Relaxed structures: R-3m Bi4Te3(10-14) on F-43m AlSb(111)B

2 cells of Bi4Te3(10-14) on 8 of AlSb(111)B, with [1-210] along [10-1]; the film is strained by −0.2% and −2.1% in the plane and +0.5% along its normal. The learned potential PET-MAD placed the film on the substrate, for up to three pairs of terminations. DFT then relaxed up to 6 Å on each side of the interface, with the rest of the substrate held and the rest of the film rigid, and the same atoms of each slab alone.

The strained slab of R-3m Bi4Te3(10-14) alone (56 Bi and 42 Te atoms), relaxed in r2SCAN+rVV10:
98
Lattice="8.7189 0 0 0 15.1016 0 0 0 38.4" pbc="T T F"
Bi 4.968 6.22 6.902
Bi 8.034 6.229 6.904
Te 6.5 8.77 6.885
Te 2.141 8.97 7.147
Bi 0.053 10.883 7.924
Bi 4.223 10.889 7.927
Te 2.143 13.193 8.226
Te 6.503 13.341 8.312
Bi 4.338 0.502 8.949
Bi 8.661 0.509 8.949
Te 6.502 2.579 9.416
Te 2.144 2.597 9.466
Bi 4.4 5.575 9.807
Bi 8.607 5.575 9.808
Bi 2.144 7.544 10.391
Bi 6.504 7.623 10.52
Te 4.304 10.335 10.833
Te 8.701 10.334 10.83
Bi 6.503 12.449 11.301
Bi 2.143 12.469 11.386
Te 4.33 14.791 11.872
Te 8.678 14.791 11.871
Bi 2.145 2.049 12.48
Bi 6.505 2.049 12.48
Te 4.325 4.118 13.141
Te 8.685 4.118 13.141
Bi 2.145 6.954 13.442
Bi 6.505 6.954 13.442
Bi 4.325 8.954 14.118
Bi 8.684 8.954 14.118
Te 2.145 11.785 14.421
Te 6.504 11.785 14.421
Bi 4.328 13.853 15.071
Bi 8.688 13.853 15.071
Te 2.145 1.055 15.605
Te 6.504 1.055 15.605
Bi 4.325 3.358 16.127
Bi 8.684 3.358 16.127
Te 2.146 5.427 16.787
Te 6.505 5.427 16.787
Bi 4.325 8.264 17.088
Bi 8.684 8.264 17.088
Bi 2.145 10.263 17.765
Bi 6.505 10.263 17.765
Te 4.325 13.095 18.067
Te 8.684 13.095 18.067
Bi 2.148 0.061 18.717
Bi 6.508 0.061 18.717
Te 4.325 2.364 19.251
Te 8.684 2.364 19.251
Bi 2.145 4.668 19.773
Bi 6.505 4.668 19.773
Te 4.325 6.737 20.433
Te 8.685 6.737 20.433
Bi 2.145 9.573 20.734
Bi 6.505 9.573 20.734
Bi 4.325 11.573 21.411
Bi 8.684 11.573 21.411
Te 2.145 14.404 21.713
Te 6.504 14.404 21.713
Bi 4.328 1.371 22.364
Bi 8.688 1.371 22.364
Te 2.145 3.674 22.897
Te 6.504 3.674 22.897
Bi 4.325 5.977 23.419
Bi 8.684 5.977 23.419
Te 2.146 8.046 24.079
Te 6.505 8.046 24.079
Bi 4.325 10.883 24.38
Bi 8.684 10.883 24.38
Bi 2.145 12.882 25.057
Bi 6.505 12.882 25.057
Te 4.325 0.612 25.359
Te 8.684 0.612 25.359
Bi 2.148 2.68 26.01
Bi 6.508 2.68 26.01
Te 4.326 5.032 26.581
Te 8.685 5.032 26.581
Bi 2.141 7.368 27.09
Bi 6.5 7.368 27.09
Te 4.323 9.504 27.628
Te 8.682 9.504 27.628
Bi 2.139 12.231 27.995
Bi 6.499 12.231 27.995
Bi 4.32 14.216 28.755
Bi 8.68 14.216 28.755
Te 2.136 2.141 29.073
Te 6.496 2.141 29.073
Bi 4.304 4.199 29.549
Bi 8.664 4.199 29.549
Te 2.142 6.671 30.268
Te 6.501 6.671 30.268
Bi 4.311 8.851 30.497
Bi 8.67 8.851 30.497
Te 2.135 11.087 31.59
Te 6.495 11.087 31.59
Bi 4.305 13.174 31.58
Bi 8.664 13.174 31.58

The interface (56 Al, 56 Bi, 56 Sb and 42 Te atoms), relaxed in r2SCAN+rVV10:
210
Lattice="8.7189 0 0 0 15.1016 0 0 0 64" pbc="T T F"
Sb 2.175 6.284 6.645
Sb 6.535 13.835 6.645
Al 2.188 4.047 8.346
Al 0.244 7.416 8.343
Al 4.115 7.406 8.331
Al 6.547 11.598 8.346
Al 4.604 14.967 8.343
Al 8.474 14.957 8.331
Sb 2.177 1.253 8.867
Sb 6.536 8.803 8.867
Al 6.552 3.776 9.272
Al 2.193 11.327 9.272
Sb 6.549 1.225 9.567
Sb 0.04 5.056 9.567
Sb 4.342 5.051 9.568
Sb 2.189 8.776 9.567
Sb 4.399 12.607 9.567
Sb 8.702 12.601 9.568
Al 2.178 1.259 11.831
Al 6.537 8.809 11.831
Al 6.54 1.268 12.203
Al 4.369 5.029 12.204
Al 8.71 5.028 12.204
Al 2.181 8.819 12.203
Al 0.009 12.58 12.204
Al 4.351 12.579 12.204
Sb 0 2.517 12.983
Sb 4.359 2.517 12.983
Sb 2.18 6.292 12.983
Sb 6.539 6.292 12.983
Sb 0 10.068 12.983
Sb 4.359 10.068 12.983
Sb 2.18 13.843 12.983
Sb 6.539 13.843 12.983
Al 0 2.517 15.653
Al 4.359 2.517 15.653
Al 2.18 6.292 15.653
Al 6.539 6.292 15.653
Al 0 10.068 15.653
Al 4.359 10.068 15.653
Al 2.18 13.843 15.653
Al 6.539 13.843 15.653
Sb 0 0 16.543
Sb 4.359 0 16.543
Sb 2.18 3.775 16.543
Sb 6.539 3.775 16.543
Sb 0 7.551 16.543
Sb 4.359 7.551 16.543
Sb 2.18 11.326 16.543
Sb 6.539 11.326 16.543
Al 0 0 19.212
Al 4.359 0 19.212
Al 2.18 3.775 19.212
Al 6.539 3.775 19.212
Al 0 7.551 19.212
Al 4.359 7.551 19.212
Al 2.18 11.326 19.212
Al 6.539 11.326 19.212
Sb 2.18 1.258 20.102
Sb 6.539 1.258 20.102
Sb 0 5.034 20.102
Sb 4.359 5.034 20.102
Sb 2.18 8.809 20.102
Sb 6.539 8.809 20.102
Sb 0 12.585 20.102
Sb 4.359 12.585 20.102
Al 2.18 1.258 22.772
Al 6.539 1.258 22.772
Al 0 5.034 22.772
Al 4.359 5.034 22.772
Al 2.18 8.809 22.772
Al 6.539 8.809 22.772
Al 0 12.585 22.772
Al 4.359 12.585 22.772
Sb 0 2.517 23.662
Sb 4.359 2.517 23.662
Sb 2.18 6.292 23.662
Sb 6.539 6.292 23.662
Sb 0 10.068 23.662
Sb 4.359 10.068 23.662
Sb 2.18 13.843 23.662
Sb 6.539 13.843 23.662
Al 4.383 2.518 26.32
Al 8.694 2.525 26.314
Al 6.508 6.366 26.345
Al 0.008 10.046 26.326
Al 4.355 10.034 26.331
Al 2.184 13.748 26.302
Al 6.535 13.734 26.347
Al 2.178 6.322 26.354
Sb 0.01 15.076 27.064
Sb 4.349 15.074 27.095
Sb 2.179 3.758 27.186
Sb 6.538 3.82 27.182
Sb 8.706 7.554 27.294
Sb 6.542 11.207 27.307
Sb 2.186 11.277 27.303
Sb 4.329 7.565 27.36
Al 2.174 4.505 29.711
Al 0.019 14.929 29.676
Al 4.362 14.897 29.715
Al 6.548 3.97 29.841
Al 8.441 8.223 29.938
Al 6.526 10.286 29.921
Al 2.179 11.442 30.032
Al 4.602 8.229 30.067
Sb 6.547 1.296 30.367
Sb 4.636 12.383 30.597
Sb 8.483 12.436 30.604
Sb 4.458 5.432 30.754
Sb 8.622 5.438 30.774
Te 2.185 0.87 30.87
Sb 2.087 8.932 30.984
Bi 0.681 3.583 32.975
Bi 3.83 3.563 32.965
Te 6.635 0.92 33.135
Bi 0.245 13.834 33.211
Bi 4.592 13.675 33.294
Bi 0.66 9.291 33.655
Te 6.818 11.932 34.175
Te 2.276 11.723 34.259
Bi 4.7 9.399 34.724
Te 2.454 7.461 35.178
Te 6.872 7.528 35.233
Bi 0.199 4.71 35.728
Bi 4.529 4.738 35.664
Bi 2.384 2.652 36.304
Bi 6.71 2.676 36.275
Te 0.178 14.943 36.535
Te 4.523 14.896 36.572
Bi 2.299 12.94 37.214
Bi 6.756 12.962 37.187
Te 4.556 10.471 37.585
Te 0.177 10.525 37.794
Bi 2.365 8.219 38.279
Bi 6.724 8.219 38.279
Te 0.185 6.15 38.94
Te 4.545 6.15 38.94
Bi 2.365 3.314 39.241
Bi 6.724 3.314 39.241
Bi 0.185 1.314 39.917
Bi 4.544 1.314 39.917
Te 2.364 13.584 40.219
Te 6.724 13.584 40.219
Bi 0.188 11.516 40.87
Bi 4.548 11.516 40.87
Te 2.364 9.213 41.404
Te 6.724 9.213 41.404
Bi 0.185 6.909 41.926
Bi 4.544 6.909 41.926
Te 2.365 4.84 42.586
Te 6.724 4.84 42.586
Bi 0.185 2.004 42.887
Bi 4.544 2.004 42.887
Bi 2.365 0.005 43.564
Bi 6.724 0.005 43.564
Te 0.185 12.274 43.866
Te 4.544 12.274 43.866
Bi 2.368 10.207 44.516
Bi 6.727 10.207 44.516
Te 0.185 7.903 45.05
Te 4.544 7.903 45.05
Bi 2.365 5.6 45.572
Bi 6.724 5.6 45.572
Te 0.185 3.531 46.232
Te 4.545 3.531 46.232
Bi 2.365 0.695 46.533
Bi 6.724 0.695 46.533
Bi 0.185 13.797 47.21
Bi 4.544 13.797 47.21
Te 2.364 10.965 47.512
Te 6.724 10.965 47.512
Bi 0.188 8.897 48.163
Bi 4.548 8.897 48.163
Te 2.364 6.594 48.696
Te 6.724 6.594 48.696
Bi 0.185 4.29 49.218
Bi 4.544 4.29 49.218
Te 2.365 2.221 49.878
Te 6.724 2.221 49.878
Bi 0.185 14.487 50.179
Bi 4.544 14.487 50.179
Bi 2.365 12.487 50.856
Bi 6.724 12.487 50.856
Te 0.185 9.655 51.158
Te 4.544 9.655 51.158
Bi 2.368 7.588 51.809
Bi 6.727 7.588 51.809
Te 0.186 5.235 52.38
Te 4.545 5.235 52.38
Bi 2.36 2.899 52.889
Bi 6.72 2.899 52.889
Te 0.182 0.763 53.427
Te 4.542 0.763 53.427
Bi 2.359 13.139 53.794
Bi 6.718 13.139 53.794
Bi 0.18 11.153 54.554
Bi 4.54 11.153 54.554
Te 2.356 8.127 54.872
Te 6.715 8.127 54.872
Bi 0.164 6.069 55.348
Bi 4.524 6.069 55.348
Te 2.361 3.596 56.067
Te 6.721 3.596 56.067
Bi 0.171 1.417 56.296
Bi 4.53 1.417 56.296
Bi 0.165 12.195 57.379
Bi 4.524 12.195 57.379
Te 2.355 14.282 57.389
Te 6.714 14.282 57.389
